Relaxed surfaces of AgAl3Sc (Cmmm)

Miller indices refer to the conventional cell with roughly a = 4.1 Å, b = 20.9 Å, c = 4.1 Å. A slab's termination, or an adsorbate's site, needn't be the most stable one. Unless it was free, the lattice is the bulk crystal's, which may come from another functional.

A (010) slab (4 Ag, 12 Al and 4 Sc atoms), relaxed in r2SCAN with the first 9 atoms held:
20
Lattice="4.0553 0 0 0 4.0952 0 0 0 33.9657" pbc="T T F"
Al 0 2.048 13.82
Sc 2.028 0 13.897
Al 0 0 16
Al 2.028 2.048 15.963
Ag 2.028 0 17.966
Ag 0 2.048 17.966
Al 0 0 19.933
Al 2.028 2.048 19.969
Sc 2.028 0 22.035
Ag 2.028 2.048 7.588
Ag 0 0 7.746
Al 2.028 0 9.475
Al 0 2.048 9.514
Sc 0 0 11.547
Al 2.028 2.048 11.569
Al 0 2.048 22.145
Al 2.028 2.048 24.321
Sc 0 0 24.43
Al 0 2.048 26.441
Al 2.028 0 26.453

A (010) slab (8 Ag, 24 Al and 8 Sc atoms), relaxed in r2SCAN:
40
Lattice="5.7634 0 0 0.0563 5.7631 0 0 0 35.9321" pbc="T T F"
Ag 2.882 0 7.779
Ag 0 0 7.965
Al 1.433 1.518 9.501
Al 4.336 1.517 9.489
Al 1.484 4.246 9.489
Al 4.386 4.245 9.501
Al 2.882 0 11.463
Sc 2.91 2.882 11.511
Sc 0 0 11.593
Al 0.028 2.882 11.662
Al 1.421 1.472 13.844
Al 4.399 4.291 13.844
Sc 4.301 1.417 13.9
Sc 1.519 4.346 13.9
Al 0 0 16.007
Al 2.882 0 15.978
Al 0.028 2.882 15.959
Al 2.91 2.882 15.999
Ag 1.444 1.44 17.966
Ag 4.326 1.445 17.966
Ag 1.494 4.318 17.966
Ag 4.376 4.323 17.966
Al 0 0 19.925
Al 2.91 2.882 19.933
Al 2.882 0 19.954
Al 0.028 2.882 19.973
Sc 4.301 1.417 22.032
Sc 1.519 4.346 22.032
Al 1.421 1.472 22.088
Al 4.399 4.291 22.088
Sc 0 0 24.339
Al 0.028 2.882 24.27
Sc 2.91 2.882 24.421
Al 2.882 0 24.469
Al 1.433 1.518 26.431
Al 4.336 1.517 26.443
Al 1.484 4.246 26.443
Al 4.386 4.245 26.431
Ag 0 0 27.967
Ag 2.882 0 28.154

A (151) slab (10 Ag, 30 Al and 10 Sc atoms), relaxed in r2SCAN:
50
Lattice="5.7634 0 0 -1.3704 12.7469 0 0 0 24.5642" pbc="T T F"
Sc 0.099 3.446 7.348
Al 1.336 0.874 7.448
Al 3.023 3.374 7.38
Al 4.391 0.897 7.491
Sc 4.151 6.193 7.547
Ag 4.291 11.224 7.466
Ag 1.414 11.338 7.644
Al 1.264 6.631 7.702
Al -0.135 8.934 7.682
Al 2.825 8.928 7.657
Al 4.336 4.392 9.79
Sc 2.824 1.731 9.856
Al -0.05 1.867 9.853
Sc 1.455 4.576 9.854
Al 0.007 12.005 9.894
Al 2.861 11.999 9.877
Al -0.136 7.13 9.985
Al 2.876 7.125 9.973
Ag 1.399 9.541 9.972
Ag 4.279 9.704 10.106
Sc 5.685 0.077 12.245
Al 1.414 2.798 12.248
Al -0.003 5.401 12.202
Al 2.877 5.418 12.218
Al 2.81 0.178 12.316
Sc 4.302 2.899 12.319
Ag 1.427 7.861 12.282
Ag 4.308 7.861 12.282
Al -0.024 10.305 12.346
Al 2.857 10.321 12.362
Ag 4.338 6.019 14.458
Ag 1.454 6.182 14.592
Al -0.023 8.598 14.591
Al 2.989 8.593 14.579
Al 4.274 1.109 14.712
Sc 1.4 1.245 14.708
Al -0.008 3.724 14.687
Al 2.846 3.718 14.67
Sc 1.398 11.147 14.71
Al 4.281 11.331 14.774
Ag 1.439 4.385 16.92
Al 0.029 6.795 16.907
Al 2.989 6.788 16.882
Al 1.589 9.092 16.862
Sc 4.466 9.53 17.017
Al -0.167 2.078 17.074
Al 2.888 2.102 17.116
Ag 4.325 4.499 17.098
Al -0.17 12.349 17.184
Sc 2.755 12.277 17.216

A (131) slab (8 Ag, 24 Al and 8 Sc atoms), relaxed in r2SCAN:
40
Lattice="5.7634 0 0 1.4831 11.3697 0 0 0 25.1321" pbc="T T F"
Al 2.576 3.373 7.341
Sc 5.435 3.727 7.506
Al 1.164 1.231 8.02
Al 4.193 1.236 8.037
Ag 1.354 10.28 8.515
Ag 4.229 10.399 8.637
Al 2.823 8.062 9.126
Al 5.736 8.067 9.123
Sc 1.432 5.431 9.54
Al 4.313 5.651 9.501
Sc 2.809 2.666 10.204
Al 5.689 2.671 10.164
Al 1.362 0.218 10.734
Al 4.18 0.197 10.73
Ag 4.277 9.205 11.256
Ag 1.394 9.384 11.383
Al 2.844 6.829 11.68
Al 5.798 6.831 11.672
Al 1.437 4.275 12.243
Sc 4.336 4.363 12.269
Sc 5.651 1.529 12.863
Al 2.787 1.618 12.89
Al 2.863 10.433 13.452
Al 5.673 10.432 13.46
Ag 4.313 7.878 13.749
Ag 1.43 8.057 13.876
Al 2.862 5.674 14.398
Al 5.807 5.696 14.402
Sc 1.415 3.226 14.928
Al 4.298 3.222 14.968
Al 5.675 0.241 15.631
Sc 2.792 0.461 15.592
Al 2.884 9.2 16.006
Al 5.734 9.195 16.01
Ag 1.478 6.863 16.495
Ag 4.353 6.982 16.617
Al 3.06 4.661 17.112
Al 5.795 4.657 17.095
Sc 4.552 2.165 17.627
Al 1.648 2.52 17.791

A (110) slab (12 Ag, 36 Al and 12 Sc atoms), relaxed in r2SCAN:
60
Lattice="8.1904 0 0 0 10.7098 0 0 0 26.846" pbc="T T F"
Ag 0 10.447 7.729
Al 2.051 8.719 7.958
Al 6.139 8.719 7.958
Sc 0 6.616 8.124
Sc 4.095 6.62 8.167
Al 2.057 4.191 8.762
Al 6.134 4.191 8.762
Al 0 2.283 8.946
Al 4.095 2.389 9.129
Ag 2.169 0.475 9.298
Ag 6.021 0.475 9.298
Al 4.095 9.161 9.693
Al 0 8.99 9.871
Al 2.018 6.973 10.176
Al 6.173 6.973 10.176
Sc 0 4.74 10.705
Sc 4.095 4.821 10.745
Al 2.057 2.733 11.1
Al 6.134 2.733 11.1
Ag 0 0.77 11.343
Ag 4.095 0.661 11.414
Al 2.025 9.515 11.788
Al 6.166 9.515 11.788
Sc 4.095 7.519 12.178
Sc 0 7.467 12.276
Al 2.025 5.232 12.648
Al 6.165 5.232 12.648
Al 4.095 3.038 13.049
Al 0 3.066 13.047
Ag 2.048 1.152 13.423
Ag 6.143 1.152 13.423
Al 4.095 9.947 13.799
Al 0 9.975 13.797
Al 2.07 7.781 14.198
Al 6.12 7.781 14.198
Sc 4.095 5.546 14.57
Sc 0 5.494 14.668
Al 2.071 3.498 15.058
Al 6.12 3.498 15.058
Ag 0 1.643 15.432
Ag 4.095 1.533 15.503
Al 2.039 10.28 15.746
Al 6.152 10.28 15.746
Sc 0 8.192 16.101
Sc 4.095 8.273 16.141
Al 2.077 6.04 16.67
Al 6.113 6.04 16.67
Al 4.095 4.023 16.975
Al 0 3.852 17.153
Ag 1.926 1.828 17.548
Ag 6.264 1.828 17.548
Al 0 10.624 17.717
Al 4.095 0.02 17.9
Al 2.038 8.822 18.084
Al 6.152 8.822 18.084
Sc 0 6.393 18.679
Sc 4.095 6.397 18.722
Al 2.044 4.294 18.888
Al 6.146 4.294 18.888
Ag 4.095 2.566 19.117
